Relaxed point defects in Bi4Au2O9 (P-421c)

Each is one defect in a periodic cell, named by the atoms that it adds and removes. Nearby atoms may have rearranged, and its site needn't be the most stable one. Unless it was free, the lattice is the bulk crystal's, which may come from another functional.

Au in place of one O atom (Au9Bi16O35, charge +5), loosely relaxed in r2SCAN:
60
Lattice="0 8.7037 -6.1146 8.7037 0 -6.1146 -8.7037 0 -6.1146" pbc="T T T"
O -0.856 6.139 -15.707
O 2.598 7.713 -14.83
Au -4.274 8.692 -14.824
Bi 3.007 5.736 -13.903
Bi -1.313 7.239 -13.521
O 1.792 3.407 -12.781
O 0.82 6.135 -12.828
O -1.043 2.621 -12.698
Au -0.008 4.324 -12.695
O -1.768 5.272 -12.64
O -0.006 8.649 -12.246
O 3.434 6.91 -11.841
Au -4.361 8.69 -11.768
Au 4.392 8.667 -11.76
O 6.222 7.808 -11.745
O -5.232 6.867 -11.612
O -2.532 7.929 -11.619
Bi 1.454 7.397 -10.978
Bi -1.511 1.397 -10.701
Bi -7.197 7.214 -10.739
Bi 2.878 3.053 -10.461
Bi -3.023 5.738 -10.494
Bi 5.803 5.683 -10.413
O -1.805 3.407 -9.76
O -6.874 5.217 -9.795
O 1.775 5.15 -9.726
O 0.905 2.572 -9.613
O 6.851 3.641 -9.559
Au -0.032 4.32 -9.604
O -1.035 6.062 -9.524
O 4.251 4.411 -9.196
O -4.296 4.388 -9.149
Au 4.318 0.046 -8.685
O -2.476 0.887 -8.687
O 5.969 1.159 -8.723
O -5.076 1.824 -8.622
O 3.468 1.847 -8.593
O 5.128 6.844 -8.566
O -3.466 6.961 -8.586
O 2.572 7.954 -8.622
Bi 2.926 5.839 -7.888
Bi -2.968 2.961 -7.835
Bi 5.511 3.158 -7.796
Bi -6.946 1.47 -7.612
Bi -1.457 6.981 -7.507
Bi 1.367 1.455 -7.434
O -0.742 2.466 -6.731
O -1.879 5.062 -6.698
O 1.799 3.47 -6.56
Au -0.018 4.312 -6.554
O 0.63 6.217 -6.622
O -6.182 0.813 -5.683
O -3.439 1.757 -5.729
O 2.573 0.804 -5.501
O 5.245 1.764 -5.424
Bi -1.431 1.28 -4.917
Bi 2.99 3.022 -4.495
O 1.053 2.588 -3.469
Au 0.025 4.354 -3.453
Au -0.826 0.868 -1.712

Au in place of one O atom (Au9Bi16O35, charge -1), relaxed in r2SCAN:
60
Lattice="0 8.7037 -6.1146 8.7037 0 -6.1146 -8.7037 0 -6.1146" pbc="T T T"
O -0.931 6.11 -15.701
O 2.606 7.738 -14.827
O -3.55 6.882 -14.532
Bi 3.081 5.752 -13.956
Bi -1.367 7.273 -13.627
O -0.704 2.511 -12.839
O -1.767 5.305 -12.775
O 0.841 6.208 -12.796
Au 0.032 4.376 -12.701
O 1.814 3.467 -12.591
O -5.334 6.572 -11.657
O 3.48 6.903 -11.728
O 6.226 7.979 -11.727
O -2.43 8.067 -11.675
Bi -1.402 1.275 -10.998
Bi -7.169 7.326 -10.878
Bi 1.467 7.329 -10.891
Bi -2.986 5.857 -10.622
Bi 5.738 5.542 -10.469
Bi 2.739 3.085 -10.276
O -1.918 3.677 -10.118
O -0.928 6.231 -9.781
O 6.841 3.603 -9.673
Au -0.112 4.402 -9.707
O -6.869 5.055 -9.66
O 1.753 5.124 -9.668
O 0.669 2.55 -9.554
O -4.346 4.418 -9.28
O 4.311 4.373 -9.084
O -2.487 0.83 -8.785
Au -4.311 0.008 -8.668
Au 4.377 0.001 -8.68
O -4.991 1.899 -8.725
O -3.542 6.868 -8.612
O 2.563 7.862 -8.576
O 3.606 1.843 -8.468
Bi -2.996 2.982 -8.254
Bi 5.638 2.927 -7.811
Bi 3.004 5.857 -7.717
Bi 1.323 1.403 -7.369
Bi -1.302 7.274 -7.449
Bi -7.339 1.408 -7.285
O 0.768 6.197 -6.751
O 1.824 3.444 -6.653
O -0.648 2.464 -6.644
Au 0.029 4.352 -6.602
O -1.741 5.298 -6.576
O 0.025 8.691 -6.18
O 0.088 0.016 -6
Au 4.371 0.004 -5.632
Au -4.296 0.179 -5.601
O 5.251 1.801 -5.612
Au -3.605 2.864 -5.573
O 2.533 0.777 -5.482
O -6.258 0.742 -5.417
Bi -1.265 1.287 -4.811
Bi 2.868 3.035 -4.419
O 0.831 2.493 -3.648
Au -0.017 4.329 -3.478
O -2.549 0.933 -2.499

Au in place of one O atom (Au9Bi16O35, charge +4, atomic moments summing to 0.9 μB), loosely relaxed in r2SCAN:
60
Lattice="0 8.7037 -6.1146 8.7037 0 -6.1146 -8.7037 0 -6.1146" pbc="T T T"
O -0.859 6.149 -15.727
O 2.58 7.718 -14.828
Au -4.266 8.682 -14.825
Bi 3.008 5.739 -13.911
Bi -1.301 7.244 -13.518
O 1.803 3.424 -12.78
O 0.821 6.146 -12.831
O -1.034 2.619 -12.677
Au -0.007 4.329 -12.695
O -1.77 5.272 -12.654
O -0.003 8.655 -12.206
O 3.43 6.912 -11.833
Au -4.36 8.689 -11.758
Au 4.385 8.671 -11.752
O 6.218 7.824 -11.72
O -5.236 6.87 -11.599
O -2.523 7.937 -11.602
Bi 1.452 7.391 -10.963
Bi -1.509 1.395 -10.72
Bi -7.2 7.23 -10.748
Bi 2.882 3.046 -10.459
Bi -3.023 5.732 -10.494
Bi 5.802 5.685 -10.412
O -1.809 3.41 -9.769
O -6.872 5.231 -9.805
O 1.779 5.144 -9.716
O 0.903 2.567 -9.623
O 6.859 3.65 -9.559
Au -0.033 4.318 -9.609
O -1.036 6.061 -9.53
O -4.308 4.378 -9.151
O 4.263 4.406 -9.18
O 5.946 1.168 -8.763
Au 4.302 0.051 -8.687
O -2.475 0.891 -8.701
O -5.066 1.816 -8.627
O 3.449 1.849 -8.58
O 5.138 6.834 -8.559
O -3.484 6.959 -8.585
O 2.594 7.916 -8.628
Bi 2.934 5.826 -7.878
Bi -2.974 2.956 -7.845
Bi 5.528 3.151 -7.797
Bi -6.947 1.479 -7.605
Bi -1.457 6.987 -7.499
Bi 1.352 1.442 -7.43
O -0.745 2.463 -6.731
O -1.878 5.057 -6.694
O 1.797 3.457 -6.565
Au -0.015 4.306 -6.557
O 0.651 6.206 -6.618
O -6.192 0.796 -5.66
O -3.439 1.756 -5.739
O 2.561 0.804 -5.49
O 5.243 1.765 -5.432
Bi -1.44 1.278 -4.91
Bi 2.991 3.025 -4.496
O 1.068 2.612 -3.478
Au 0.03 4.367 -3.466
Au -0.82 0.869 -1.761

Au in place of one O atom (Au9Bi16O35, charge +2, atomic moments summing to 0.8 μB), loosely relaxed in r2SCAN:
60
Lattice="0 8.7037 -6.1146 8.7037 0 -6.1146 -8.7037 0 -6.1146" pbc="T T T"
O -0.861 6.169 -15.744
O 2.51 7.748 -14.8
Au -4.216 8.64 -14.847
Bi 2.987 5.774 -13.901
Bi -1.295 7.242 -13.517
O 0.816 6.185 -12.812
O -0.931 2.568 -12.701
O 1.84 3.504 -12.731
Au -0.001 4.351 -12.669
O -1.794 5.259 -12.68
O -0.018 8.683 -12.14
O 3.424 6.927 -11.798
O 6.22 7.903 -11.674
Au -4.4 8.682 -11.732
Au 4.37 8.693 -11.739
O -5.255 6.86 -11.551
O -2.538 7.96 -11.622
Bi 1.443 7.423 -10.913
Bi -1.484 1.377 -10.808
Bi -7.234 7.275 -10.755
Bi -3.042 5.725 -10.502
Bi 2.879 3.039 -10.409
Bi 5.807 5.677 -10.398
O -1.841 3.408 -9.83
O -6.859 5.259 -9.797
O 1.773 5.092 -9.669
O 0.869 2.535 -9.634
O 6.878 3.677 -9.575
Au -0.059 4.293 -9.62
O -1.058 6.037 -9.552
O -4.335 4.374 -9.154
O 4.29 4.391 -9.155
O 5.913 1.159 -8.797
O -4.983 1.795 -8.754
Au 4.25 0.072 -8.687
O -2.434 0.873 -8.719
O 2.669 7.796 -8.714
O -3.543 6.966 -8.613
O 3.416 1.876 -8.512
O 5.211 6.807 -8.493
Bi -2.985 2.922 -7.892
Bi 5.606 3.113 -7.781
Bi 2.942 5.784 -7.849
Bi -6.89 1.541 -7.56
Bi -1.489 6.996 -7.487
Bi 1.318 1.43 -7.421
O -0.761 2.467 -6.756
O 1.788 3.449 -6.608
Au -0.022 4.305 -6.555
O -1.893 5.046 -6.595
O 0.694 6.198 -6.607
O -3.515 1.766 -5.767
O -6.262 0.716 -5.509
O 2.529 0.794 -5.484
O 5.242 1.788 -5.466
Bi -1.492 1.288 -4.921
Bi 3.017 3.053 -4.493
O 1.113 2.668 -3.463
Au 0.051 4.396 -3.474
Au -0.692 0.813 -2.03

Au in place of one Bi atom (Au9Bi15O36, charge -2), loosely relaxed in r2SCAN:
60
Lattice="0 8.7037 -6.1146 8.7037 0 -6.1146 -8.7037 0 -6.1146" pbc="T T T"
O -0.951 6.189 -15.741
O 2.539 7.855 -14.731
Bi 2.943 5.926 -13.754
Bi -1.16 7.248 -13.43
O 0.738 6.159 -12.992
O -0.763 2.477 -12.803
Au -0.001 4.333 -12.759
O -1.783 5.266 -12.764
O 1.786 3.421 -12.704
O 0.147 8.638 -12
O 3.717 6.842 -11.853
Au -4.314 8.667 -11.78
O -5.248 6.881 -11.729
O -2.467 7.902 -11.587
O 6.249 7.865 -11.627
Bi -1.38 1.289 -10.914
Bi -7.248 7.339 -10.945
Bi 2.894 3.011 -10.484
Bi 5.74 5.762 -10.547
Bi -3 5.655 -10.401
Au 1.227 8.095 -10.334
O -6.883 5.206 -9.853
O 0.874 2.435 -9.777
O -1.878 3.441 -9.834
O 6.899 3.519 -9.737
Au -0.047 4.22 -9.654
O 1.826 4.897 -9.675
O -1.035 5.953 -9.504
O 4.351 4.358 -9.185
O -4.318 4.393 -9.054
Au -4.451 0.009 -8.774
O -2.649 0.872 -8.784
Au 4.339 0.04 -8.716
O 4.97 6.862 -8.703
O 2.414 7.821 -8.665
O -5.127 1.889 -8.639
O 3.557 1.875 -8.584
O -3.58 6.915 -8.62
Bi 2.998 5.73 -7.99
Bi -3.068 2.882 -7.916
Bi 5.706 2.958 -7.881
Bi -1.287 7.21 -7.471
Bi -7.396 1.406 -7.432
Bi 1.385 1.367 -7.339
O -0.724 2.436 -6.678
O 0.703 6.174 -6.69
O 1.785 3.443 -6.621
Au -0.02 4.308 -6.601
O -1.814 5.224 -6.625
O 0.042 8.693 -6.19
Au 4.445 0.006 -5.702
O 2.745 1.066 -5.669
O -3.406 1.746 -5.665
O 5.377 1.791 -5.668
O -6.159 0.737 -5.599
Bi -1.402 1.314 -4.757
Bi 2.927 3.122 -4.407
O 0.941 2.634 -3.623
Au -0.004 4.404 -3.569
O -2.587 0.956 -2.608

Au in place of one Bi atom (Au9Bi15O36, charge -1, atomic moments summing to 0.9 μB), loosely relaxed in r2SCAN:
60
Lattice="0 8.7037 -6.1146 8.7037 0 -6.1146 -8.7037 0 -6.1146" pbc="T T T"
O -0.938 6.168 -15.766
O 2.545 7.841 -14.719
Bi 2.934 5.909 -13.763
Bi -1.171 7.236 -13.47
O 0.741 6.149 -12.998
O -0.777 2.476 -12.791
O -1.785 5.269 -12.76
O 1.772 3.404 -12.673
Au -0.008 4.329 -12.747
O 0.126 8.625 -12.068
O 3.684 6.824 -11.807
Au -4.319 8.67 -11.78
Au 4.411 8.676 -11.79
O -5.234 6.88 -11.734
O 6.23 7.884 -11.653
O -2.467 7.918 -11.613
Bi -1.417 1.311 -10.912
Bi -7.245 7.337 -10.946
Bi 2.887 3.005 -10.464
Bi 5.751 5.739 -10.546
Au 1.327 8.071 -10.525
Bi -2.964 5.696 -10.42
O -1.872 3.494 -9.814
O 6.885 3.521 -9.751
O -6.875 5.158 -9.813
O 0.864 2.451 -9.717
O 1.841 4.92 -9.698
Au -0.032 4.256 -9.65
O -0.959 6.029 -9.551
O 4.358 4.357 -9.194
O -4.335 4.388 -9.108
Au -4.428 0.019 -8.773
O 2.452 7.8 -8.807
Au 4.341 0.033 -8.7
O -2.641 0.9 -8.747
O 5.009 6.874 -8.71
O -5.133 1.887 -8.603
O -3.564 6.912 -8.608
O 3.546 1.866 -8.536
Bi 3.021 5.748 -8.015
Bi -3.066 2.911 -7.906
Bi 5.701 2.949 -7.872
Bi -1.281 7.223 -7.454
Bi -7.405 1.414 -7.401
Bi 1.356 1.41 -7.391
O -0.728 2.449 -6.698
O 0.728 6.179 -6.696
O 1.803 3.433 -6.615
Au 0 4.317 -6.604
O -1.789 5.235 -6.632
O 0.034 8.689 -6.135
O -3.419 1.76 -5.67
O 5.318 1.778 -5.667
O -6.169 0.722 -5.58
O 2.638 0.904 -5.542
Bi -1.44 1.335 -4.775
Bi 2.931 3.151 -4.331
O 0.938 2.61 -3.562
Au -0.007 4.378 -3.558
O -2.591 0.961 -2.621

One O vacancy (Au16Bi32O71, charge +2), relaxed in r2SCAN:
119
Lattice="-8.7037 -8.7037 0 8.7037 -8.7037 0 0 -8.7037 12.2293" pbc="T T T"
O 0.001 -8.702 0.003
O 3.452 -10.479 0.435
O -3.452 -6.925 0.433
O 6.247 -9.477 0.51
Au -4.388 -8.702 0.481
Au 4.389 -8.702 0.481
O -6.246 -7.927 0.512
O -5.253 -10.516 0.631
O -2.545 -9.484 0.64
O 2.546 -7.919 0.638
O 5.255 -6.889 0.629
Bi 1.461 -10.028 1.284
Bi -1.461 -7.376 1.283
Bi -1.488 -15.978 1.443
Bi -7.214 -10.131 1.443
Bi -2.965 -11.67 1.743
Bi 2.963 -5.735 1.741
Bi 2.921 -14.396 1.765
Bi 5.783 -11.712 1.765
O -1.815 -13.978 2.438
O -6.888 -12.131 2.437
O 1.812 -12.28 2.452
O -1.814 -5.122 2.451
O 0.92 -14.85 2.593
Au -0.012 -13.085 2.567
O -0.971 -11.318 2.6
O 7.784 -11.257 2.594
O 0.969 -6.087 2.595
Au 0.012 -4.319 2.565
O 4.351 -13.053 3.008
O -4.352 -13.054 3.083
O -2.549 -16.482 3.502
O -6.155 -9.626 3.503
O 2.578 -9.623 3.493
Au -4.366 -8.687 3.512
Au 4.367 -8.717 3.51
O -2.578 -7.781 3.495
O 3.592 -15.541 3.617
O 5.113 -10.567 3.617
O -3.621 -10.538 3.644
O 3.62 -6.867 3.642
Bi 5.681 -14.483 4.332
Bi 3.022 -11.624 4.331
Bi -3.058 -14.495 4.371
Bi -5.647 -11.614 4.37
Bi -1.312 -10.15 4.814
Bi 1.312 -7.256 4.813
Bi -1.301 -18.856 4.858
Bi 1.301 -15.958 4.859
O 0.75 -19.909 5.542
O -0.75 -14.906 5.542
O 0.762 -11.207 5.498
O -0.762 -6.199 5.499
Au 0.003 -13.054 5.644
Au -0.003 -4.353 5.646
O -6.915 -13.97 5.665
O 1.791 -13.964 5.669
O -1.788 -12.14 5.666
O 6.912 -12.146 5.67
O 0.001 -17.407 6.143
O 0.001 -8.703 6.093
Au -4.351 -17.408 6.585
Au 4.351 -17.403 6.584
O -3.438 -15.616 6.564
O 5.259 -15.613 6.561
O -5.265 -10.492 6.566
O 3.444 -10.494 6.562
O -2.503 -18.166 6.731
O 2.503 -16.647 6.731
O -2.501 -9.449 6.688
O 2.5 -7.955 6.688
Bi 1.449 -18.721 7.417
Bi -1.449 -16.094 7.417
Bi 1.45 -10.005 7.372
Bi -1.451 -7.399 7.372
Bi 2.921 -14.385 7.898
Bi -5.793 -14.35 7.86
Bi -2.911 -11.759 7.86
Bi 5.783 -11.723 7.9
O 1.837 -21.03 8.59
O -1.837 -13.784 8.587
O 6.838 -13.812 8.616
O 1.866 -12.298 8.614
Au -0.014 -21.773 8.722
O -0.92 -19.983 8.739
O -7.782 -14.858 8.729
O 0.919 -14.83 8.734
Au 0.014 -13.041 8.719
O -0.923 -11.252 8.728
O -4.352 -13.055 9.144
O 4.352 -13.055 9.219
O 2.615 -18.377 9.633
O 6.146 -16.483 9.636
O -2.615 -16.436 9.633
O 2.556 -9.624 9.635
Au -4.382 -17.395 9.664
Au 4.382 -17.418 9.664
O -3.577 -19.219 9.781
O -5.276 -15.592 9.792
O 3.577 -15.594 9.78
O -3.428 -10.517 9.792
Bi 2.969 -20.371 10.488
Bi 5.692 -14.484 10.466
Bi -2.969 -14.443 10.488
Bi 3.011 -11.624 10.465
Bi -7.276 -15.918 10.788
Bi -1.427 -10.192 10.787
Bi -1.324 -18.866 10.949
Bi 1.326 -15.947 10.946
O 1.814 -22.661 11.6
O 0.784 -19.952 11.591
O -0.784 -14.862 11.589
O -1.813 -12.152 11.599
O -0.773 -23.653 11.72
Au 0.001 -21.794 11.749
Au 0 -13.019 11.746
O 0.775 -11.161 11.717
O -1.775 -20.857 11.8
O 1.776 -13.956 11.795
